Relaxed surfaces of MgSc2S4 (Fd-3m)

Miller indices refer to the conventional cell with roughly a = 10.6 Å. A slab's termination, or an adsorbate's site, needn't be the most stable one. Unless it was free, the lattice is the bulk crystal's, which may come from another functional.

A (100) slab (8 Mg, 32 S and 16 Sc atoms), relaxed in r2SCAN+rVV10 with the first 26 atoms held:
56
Lattice="7.5167 0 0 0 15.0334 0 0 0 25.5302" pbc="T T F"
Sc 0 0 11.436
S 1.766 1.879 11.356
S 5.751 1.879 11.356
Sc 0 3.758 11.436
Sc 0 7.517 11.436
S 1.766 9.396 11.356
S 5.751 9.396 11.356
Sc 0 11.275 11.436
S 1.766 5.638 11.517
S 5.751 5.638 11.517
S 1.766 13.154 11.517
S 5.751 13.154 11.517
Mg 3.758 1.879 12.765
Mg 3.758 9.396 12.765
S 0 3.872 14.014
S 0 7.403 14.014
S 0 11.389 14.014
S 0 14.92 14.014
Sc 1.879 5.638 14.094
Sc 5.638 5.638 14.094
Sc 1.879 13.154 14.094
Sc 5.638 13.154 14.094
S 3.758 3.872 14.174
S 3.758 7.403 14.174
S 3.758 11.389 14.174
S 3.758 14.92 14.174
S 3.507 11.279 8.546
S 3.505 15.029 8.545
S 3.721 3.523 8.605
S 3.721 7.753 8.602
Mg 1.475 13.157 8.673
S 7.466 0.054 8.826
S 7.468 11.223 8.833
Sc 1.832 1.919 8.908
Sc 5.528 1.855 8.917
S 7.412 3.502 8.854
S 7.412 7.771 8.862
Sc 1.834 9.357 8.91
Sc 5.526 9.422 8.92
Mg 3.765 5.64 9.907
Mg 3.992 13.154 9.999
Mg 0.004 1.895 15.585
Mg 7.516 7.598 16.481
Mg 7.515 11.183 16.49
Sc 3.761 0.06 16.624
Sc 3.76 3.712 16.621
Sc 3.758 7.595 16.601
Sc 3.757 11.19 16.603
S 1.987 5.771 16.71
S 5.528 5.772 16.713
S 1.982 13.023 16.69
S 5.53 13.022 16.699
S 2.078 1.879 16.921
S 5.444 1.879 16.916
S 1.894 9.401 16.975
S 5.62 9.4 16.974

A (310) slab (14 Mg, 56 S and 28 Sc atoms), relaxed in r2SCAN+rVV10:
98
Lattice="10.6302 0 0 0 16.8079 0 0 0 26.7671" pbc="T T F"
S 7.675 3.753 7.286
S 3.053 3.42 7.518
Sc 5.273 3.936 8.006
S 10.391 14.248 8.04
S 5.513 6.387 8.32
S 5.609 14.345 8.404
S 10.578 5.994 8.492
Sc 8.109 5.899 8.555
Sc 8.165 14.483 8.63
Mg 8.702 2.23 8.798
S 2.813 0.015 9.08
S 2.679 8.582 9.091
S 7.831 0.04 9.288
S 8.18 8.364 9.275
Mg 5.754 8.662 9.335
Sc 0.163 8.333 9.428
Sc 5.218 16.614 9.399
Sc 2.685 2.415 9.714
Mg 1.218 15.078 9.737
S 0.154 10.79 9.847
S 5.318 2.405 9.965
Mg 3.717 6.617 10.009
S 0.084 2.528 10.061
S 5.212 10.898 10.089
Sc 2.58 10.823 10.239
Sc 5.332 13.394 10.708
Sc 0.088 4.965 10.819
S 2.737 13.314 10.811
S 8.08 5.082 10.891
S 7.937 13.523 10.906
S 2.61 4.788 10.959
Mg 9.455 11.73 11.622
S 10.594 7.42 11.716
S 5.406 7.64 11.718
Sc 8.037 7.561 11.745
S 5.426 15.801 11.715
Mg 6.603 3.334 11.82
Sc 8.035 15.963 11.772
S 10.592 15.984 11.788
S 2.607 1.756 12.396
Sc 0.078 1.634 12.527
S 8.103 1.576 12.565
S 7.923 9.99 12.587
Sc 5.35 10.134 12.556
S 2.79 10.213 12.63
S 5.245 12.562 13.198
S 0.103 4.118 13.276
Sc 2.66 12.751 13.346
Mg 3.926 0 13.384
Sc 2.66 4.057 13.421
Mg 1.39 8.404 13.384
S 0.103 12.69 13.491
S 5.245 4.246 13.569
S 2.79 6.595 14.137
Sc 5.35 6.673 14.211
S 7.923 6.817 14.18
Sc 0.078 15.174 14.24
S 8.103 15.232 14.202
S 2.607 15.052 14.371
Mg 6.603 13.474 14.947
Sc 8.035 0.845 14.995
S 10.592 0.824 14.979
S 5.406 9.168 15.049
Sc 8.037 9.247 15.022
S 5.426 1.007 15.052
Mg 9.455 5.078 15.145
S 10.594 9.388 15.051
S 2.61 12.02 15.808
S 7.937 3.285 15.861
S 8.08 11.726 15.876
Sc 0.088 11.842 15.948
S 2.737 3.494 15.956
Sc 5.332 3.413 16.059
Sc 2.58 5.985 16.528
S 5.212 5.91 16.678
S 0.084 14.28 16.706
Mg 3.717 10.191 16.758
S 5.318 14.403 16.802
S 0.154 6.018 16.92
Mg 1.218 1.73 17.03
Sc 2.685 14.393 17.053
Sc 0.163 8.475 17.339
Sc 5.218 0.194 17.368
Mg 5.754 8.146 17.432
S 8.18 8.444 17.492
S 7.831 16.768 17.479
S 2.679 8.225 17.677
S 2.813 16.793 17.687
Mg 8.702 14.578 17.969
Sc 8.165 2.325 18.137
Sc 8.109 10.909 18.212
S 10.578 10.814 18.276
S 5.609 2.463 18.363
S 5.513 10.421 18.447
S 10.391 2.559 18.727
Sc 5.273 12.872 18.761
S 3.053 13.388 19.249
S 7.675 13.055 19.481

A (100) slab (8 Mg, 32 S and 16 Sc atoms), relaxed in r2SCAN+rVV10 with the first 28 atoms held:
56
Lattice="7.5167 0 0 0 15.0334 0 0 0 24.2817" pbc="T T F"
S 0 3.872 10.108
S 0 7.403 10.108
S 0 11.389 10.108
S 0 14.92 10.108
Sc 1.879 5.638 10.188
Sc 5.638 5.638 10.188
Sc 1.879 13.154 10.188
Sc 5.638 13.154 10.188
S 3.758 3.872 10.268
S 3.758 7.403 10.268
S 3.758 11.389 10.268
S 3.758 14.92 10.268
Mg 0 1.879 11.517
Mg 0 9.396 11.517
Sc 3.758 0 12.845
Sc 3.758 3.758 12.845
S 1.993 5.638 12.765
S 5.524 5.638 12.765
Sc 3.758 7.517 12.845
Sc 3.758 11.275 12.845
S 1.993 13.154 12.765
S 5.524 13.154 12.765
S 1.993 1.879 12.926
S 5.524 1.879 12.926
S 1.993 9.396 12.926
S 5.524 9.396 12.926
Mg 0 5.638 14.174
Mg 0 13.154 14.174
S 1.682 1.88 7.351
S 5.835 1.878 7.351
S 1.682 9.395 7.351
S 5.835 9.397 7.351
Sc 0 0.023 7.641
Sc 0 3.735 7.641
Sc 0 7.54 7.641
Sc 0 11.252 7.641
S 1.728 5.638 7.7
S 5.773 5.638 7.723
S 1.744 13.154 7.723
S 5.789 13.154 7.7
Mg 3.758 1.879 8.55
Mg 3.758 9.396 8.55
Sc 5.735 1.788 15.331
Sc 1.782 1.971 15.331
Sc 1.782 9.305 15.331
Sc 5.735 9.487 15.331
Mg 4.994 5.638 15.471
Mg 2.523 13.154 15.471
S 3.714 0.198 15.561
S 3.803 3.56 15.561
S 3.803 7.715 15.561
S 3.714 11.077 15.561
S 0.162 0.075 15.703
S 7.355 3.683 15.703
S 7.355 7.592 15.703
S 0.162 11.2 15.703

A (311) slab (8 Mg, 32 S and 16 Sc atoms), relaxed in r2SCAN+rVV10 with the first 19 atoms held:
56
Lattice="7.5167 0 0 -3.7584 12.4651 0 0 0 27.7205" pbc="T T F"
Mg -1.879 7.366 11.93
S 1.879 5.031 12.209
S 5.638 4.962 12.355
S 0.114 11.298 12.403
S 3.645 11.298 12.403
Sc 5.638 0.567 13.132
S -0.114 2.301 13.86
S 3.872 2.301 13.86
S 1.879 8.636 13.909
S -1.879 8.567 14.054
Mg 1.879 6.233 14.334
Sc 5.638 3.966 14.734
Sc 0 10.199 14.734
Sc 3.758 10.199 14.734
Mg 1.879 1.7 15.135
S 1.879 11.83 15.414
S -0.114 5.632 15.608
S 3.872 5.632 15.608
S -1.879 11.762 15.56
S 3.516 1.41 7.216
S -1.856 7.687 7.349
S 1.929 7.54 7.697
Mg 5.768 5.586 8.391
Sc 2.198 2.817 8.496
Sc -0.009 8.985 8.478
Sc 3.847 9.023 8.494
S -1.804 10.717 8.919
Mg 4.603 0.386 9.033
S 0.213 4.377 9.058
S 1.889 10.657 9.118
S 3.76 4.566 9.239
Sc 1.9 6.246 9.846
S 1.949 1.77 10.716
S 0.126 7.894 10.698
S 3.643 7.947 10.711
S 5.639 1.763 10.816
Mg -1.921 11.755 11.08
Sc 0.01 3.378 11.549
Sc 3.791 3.407 11.625
Sc 1.877 9.667 11.574
Sc -1.821 7.309 16.445
S 3.901 9.085 17.044
S 5.545 2.936 17.077
S -0.111 9.15 17.106
S 1.867 2.929 17.209
Mg 5.415 0.535 17.694
Sc 3.743 4.66 17.859
Mg 1.897 8.056 17.863
Sc -1.909 10.883 17.883
Sc -0.039 4.478 18.184
S 5.584 6.141 18.628
S 3.655 12.102 18.77
S 1.914 5.975 18.898
S -0.354 12.439 18.992
Sc 1.391 1.503 19.196
S 0.077 3.161 20.212

A (210) slab (10 Mg, 40 S and 20 Sc atoms), relaxed in r2SCAN+rVV10 with the first 22 atoms held:
70
Lattice="10.6302 0 0 -5.3151 11.885 0 0 0 26.9286" pbc="T T F"
Mg 3.986 6.537 11.646
S 0.08 10.661 12.132
Sc 0 4.754 12.24
S 8.053 4.862 12.204
Sc 2.658 10.696 12.24
S 2.577 4.646 12.276
S 5.235 10.732 12.348
Mg 6.644 2.971 12.834
S -0.08 7.095 13.321
Sc 0 1.188 13.428
S 2.577 1.296 13.392
Sc -2.658 7.131 13.428
S 8.053 1.081 13.464
S 5.395 7.167 13.536
Mg -1.329 11.291 14.023
S 0.08 3.53 14.509
Sc 2.658 3.565 14.617
Sc 5.315 9.508 14.617
S 2.738 9.616 14.581
S 5.235 3.601 14.725
S -2.738 9.4 14.653
Mg 1.329 7.725 15.211
S 2.984 7.465 7.279
S -2.918 7.191 7.451
Sc 5.431 7.685 7.826
S 7.68 3.716 8.429
Mg 1.975 5.717 8.543
S 2.955 3.541 8.629
S 5.114 9.926 8.587
Sc 2.637 9.447 8.807
S 0.128 9.52 8.764
Sc 5.333 3.808 9.107
Sc -2.581 6.063 9.547
S 2.788 0.168 9.731
Mg 8.725 2.123 9.815
S 5.449 6.133 9.816
S -0.022 5.95 9.907
Sc -0.115 11.666 9.944
S 2.467 11.809 9.86
Mg -3.918 10.198 10.397
Sc 2.644 2.326 10.935
S 5.261 2.244 10.968
Sc -0.053 8.298 10.998
S 0.071 2.398 11.142
S -2.583 8.218 11.083
S 2.557 8.397 11.053
Sc 2.625 11.879 15.734
S 5.394 0.194 15.809
S 2.755 5.859 15.773
S -2.684 6.06 15.844
S 5.242 11.819 15.814
Sc 5.375 5.911 15.896
Mg -1.088 4.278 16.611
S 2.817 2.423 16.918
S 5.45 8.291 16.933
Sc -2.554 8.43 16.893
S 7.996 2.29 16.986
Sc 5.395 2.497 17.129
S -0.101 8.423 17.112
Mg 1.363 0.781 17.852
Sc 2.551 4.664 17.921
Sc -0.159 10.802 17.909
S 2.447 10.607 17.962
S 5.093 4.766 18.146
Mg 4.905 10.34 18.085
S -2.648 10.564 18.213
S 0.292 4.567 18.529
Sc 8.036 0.918 19.014
S 5.574 1.055 19.266
S 10.371 0.37 19.589

A (210) slab (20 Mg, 80 S and 40 Sc atoms), relaxed in r2SCAN+rVV10:
140
Lattice="13.0193 0 0 -4.3398 19.4081 0 0 0 27.0004" pbc="T T F"
S 2.44 16.569 7.318
S 9.036 16.542 7.372
S 2.035 1.583 7.515
S 8.6 1.602 7.657
Sc 3.307 18.641 7.917
Sc -2.928 18.763 7.966
S 7.442 8.042 8.397
S 11.976 3.148 8.462
S 1.04 8.546 8.641
S 5.546 3.664 8.73
S 3.262 12.797 8.676
Mg 7.104 16.297 8.693
S -0.944 17.627 8.708
S 9.813 13.187 8.864
S 5.493 18.062 8.94
Sc 10.672 1.114 8.961
Sc 6.699 5.923 8.984
Sc -2.258 15.527 8.95
Sc 2.293 10.596 9.143
Mg 2.211 15.059 9.142
Sc 1.112 2.377 9.582
S 12.924 0.055 9.837
Sc 7.464 2.435 9.768
Mg 10.982 4.756 9.807
Mg 2.617 7.17 9.771
S 2.161 4.801 9.914
S 4.372 9.644 9.88
S -2.16 9.845 9.898
S 8.605 4.78 10.021
S 6.363 14.384 9.96
S -0.146 14.455 10.028
S 2.262 19.404 10.039
Sc 5.203 12.086 10.08
Mg 8.545 9.085 10.236
Sc -1.372 12.176 10.182
Mg -0.078 18.886 10.541
Sc 4.325 3.827 10.937
Sc -0.191 8.806 10.886
Sc 8.552 13.505 10.993
S 9.584 1.473 11.138
S 3.148 1.563 11.126
S 5.383 6.255 11.085
S 0.867 11.153 11.064
S 7.399 11.206 11.091
S -1.007 6.39 11.175
S -3.323 15.889 11.177
S 3.258 16.076 11.246
Sc 4.314 18.449 11.247
Mg 8.706 18.049 11.807
Mg 4.441 8.357 11.94
S 6.464 3.025 12.133
S 0.125 2.906 12.162
Sc 1.085 5.234 12.233
S 2.068 7.713 12.176
Sc 7.571 5.331 12.331
Sc 5.324 15.067 12.312
S 8.664 7.687 12.383
S 4.404 12.637 12.352
S -2.326 12.797 12.358
Sc -1.101 15.088 12.372
S 6.388 17.418 12.361
S -0.034 17.385 12.503
Mg 2.079 12.197 12.918
Mg 10.92 2.385 12.995
S 3.197 4.287 13.293
S 7.438 13.983 13.253
S -0.946 9.077 13.396
Sc 2.17 1.941 13.5
S 9.715 4.491 13.451
Sc 10.861 6.822 13.457
Sc 6.51 11.645 13.5
Sc 2.159 16.468 13.543
S 3.305 18.799 13.549
S 0.946 14.213 13.604
S 5.581 9.307 13.747
S -3.197 19.002 13.707
Mg 6.439 1.496 14.005
Mg -2.079 11.092 14.082
S 0.034 5.905 14.498
S 6.632 5.872 14.639
Sc 1.101 8.201 14.629
S 2.326 10.493 14.642
S 8.615 10.653 14.648
S 4.355 15.603 14.617
Sc 7.696 8.222 14.689
Sc 5.449 17.959 14.669
S 4.215 0.976 14.838
S -2.068 15.576 14.824
Sc -1.085 18.056 14.767
S 10.895 0.856 14.868
Mg 8.578 14.932 15.06
Mg 4.313 5.241 15.193
Sc 8.705 4.841 15.753
S 9.761 7.213 15.754
S 3.323 7.4 15.824
S 1.007 16.9 15.825
S 1.191 2.319 15.874
S 7.775 2.409 15.862
S -0.867 12.137 15.936
S 5.62 12.084 15.91
S 7.636 17.035 15.915
Sc 4.467 9.784 16.007
Sc 0.015 0.055 16.063
Sc 0.191 14.484 16.114
Mg 0.078 4.404 16.459
Sc 1.372 11.113 16.818
Mg 4.474 14.204 16.764
Sc 7.816 11.204 16.92
S 10.758 3.886 16.961
S 0.146 8.835 16.972
S 6.656 8.905 17.04
S 4.415 18.509 16.979
S 2.16 13.444 17.102
S 8.647 13.646 17.12
S -2.161 18.488 17.086
Sc 9.895 1.447 17.232
S 4.435 3.827 17.164
Mg -2.617 16.12 17.229
Mg 2.037 18.534 17.194
Sc 3.227 1.505 17.418
Mg 10.808 8.231 17.858
Sc -2.293 12.694 17.857
Sc 6.687 2.768 18.039
Sc 6.32 17.366 18.016
S 7.526 5.228 18.06
Sc 2.258 7.762 18.05
S 3.207 10.103 18.137
S 11.813 0.218 18.27
S 0.944 5.662 18.292
Mg 5.916 6.993 18.308
S 9.757 10.492 18.325
S -1.04 14.743 18.359
S 5.383 0.733 18.539
S 5.578 15.248 18.603
Sc 2.928 4.527 19.035
Sc 9.712 4.649 19.083
S 8.759 2.28 19.343
S 2.304 2.299 19.486
S 3.983 6.748 19.628
S 10.579 6.721 19.682
